Relaxed point defects in CaAs2O6 (P-31m)

Each is one defect in a periodic cell, named by the atoms that it adds and removes. Nearby atoms may have rearranged, and its site needn't be the most stable one. Unless it was free, the lattice is the bulk crystal's, which may come from another functional.

One O vacancy (As24Ca12O71), relaxed in r2SCAN:
107
Lattice="9.6816 0 -5.0967 -4.8408 8.3845 -5.0967 4.8408 8.3845 5.0967" pbc="T T T"
As 4.842 5.619 -7.655
As 4.842 11.15 -7.655
As 7.256 7.097 -7.608
As 7.256 9.672 -7.608
O 8.133 5.794 -6.653
O 8.133 10.975 -6.653
O 8.159 2.621 -6.606
O 5.445 4.215 -6.632
O 3.322 5.771 -6.63
O 0.901 6.794 -6.615
O 5.717 6.832 -6.597
O -1.856 8.385 -6.573
O 2.984 8.385 -6.605
O 5.717 9.937 -6.597
O 0.901 9.975 -6.615
O 3.322 10.998 -6.63
O 5.445 12.554 -6.632
O 8.159 14.148 -6.606
O 7.895 8.385 -6.419
Ca 2.406 4.203 -5.091
Ca 7.254 4.221 -5.098
Ca 0.058 8.385 -5.104
Ca 4.818 8.385 -5.07
Ca 7.254 12.548 -5.098
Ca 2.406 12.566 -5.091
O 8.753 1.548 -3.577
O 6.334 2.613 -3.583
O 4.23 4.195 -3.57
O 9.091 4.174 -3.588
O 1.496 5.781 -3.571
O 6.336 5.774 -3.563
O 3.919 6.804 -3.553
O 8.758 6.793 -3.569
O -0.903 6.863 -3.583
O 1.832 8.385 -3.56
O -0.903 9.906 -3.583
O 3.919 9.965 -3.553
O 8.758 9.976 -3.569
O 1.496 10.989 -3.571
O 6.336 10.995 -3.563
O 4.23 12.574 -3.57
O 9.091 12.595 -3.588
O 6.334 14.156 -3.583
O 8.753 15.221 -3.577
O 6.646 8.385 -3.547
As -0.03 5.615 -2.559
As -0.03 11.154 -2.559
As 2.404 1.4 -2.527
As 7.244 1.397 -2.549
As -0.016 2.813 -2.546
As 4.827 2.798 -2.548
As 4.83 5.589 -2.53
As 9.672 5.573 -2.547
As 2.408 6.984 -2.526
As 7.254 6.985 -2.534
As 12.091 6.979 -2.534
As 2.408 9.785 -2.526
As 7.254 9.784 -2.534
As 12.091 9.79 -2.534
As 4.83 11.18 -2.53
As 9.672 11.196 -2.547
As -0.016 13.956 -2.546
As 4.827 13.971 -2.548
As 2.404 15.369 -2.527
As 7.244 15.372 -2.549
O 0.893 1.593 -1.502
O 3.32 2.617 -1.51
O 0.561 4.211 -1.519
O 5.427 4.189 -1.514
O 3.319 5.765 -1.5
O 8.168 5.758 -1.512
O 0.897 6.804 -1.509
O 5.749 6.798 -1.496
O 10.582 6.793 -1.513
O 3.001 8.385 -1.491
O 7.857 8.385 -1.505
O 12.681 8.385 -1.497
O 0.897 9.965 -1.509
O 5.749 9.972 -1.496
O 10.582 9.976 -1.513
O 3.319 11.004 -1.5
O 8.168 11.012 -1.512
O 0.561 12.558 -1.519
O 5.427 12.58 -1.514
O 3.32 14.152 -1.51
O 0.893 15.176 -1.502
Ca 2.38 4.168 0.011
Ca 0.047 8.385 0.042
Ca 4.833 8.385 0.014
Ca 9.671 8.385 0.006
Ca 14.459 8.385 -0.04
Ca 2.38 12.601 0.011
O 1.476 2.517 1.487
O 4.225 4.179 1.51
O 1.499 5.773 1.52
O 6.336 5.767 1.534
O 3.919 6.802 1.536
O 8.752 6.812 1.535
O 1.83 8.385 1.542
O 6.647 8.385 1.548
O 11.478 8.385 1.525
O 3.919 9.967 1.536
O 8.752 9.957 1.535
O 1.499 10.996 1.52
O 6.336 11.002 1.534
O 4.225 12.59 1.51
O 1.476 14.252 1.487
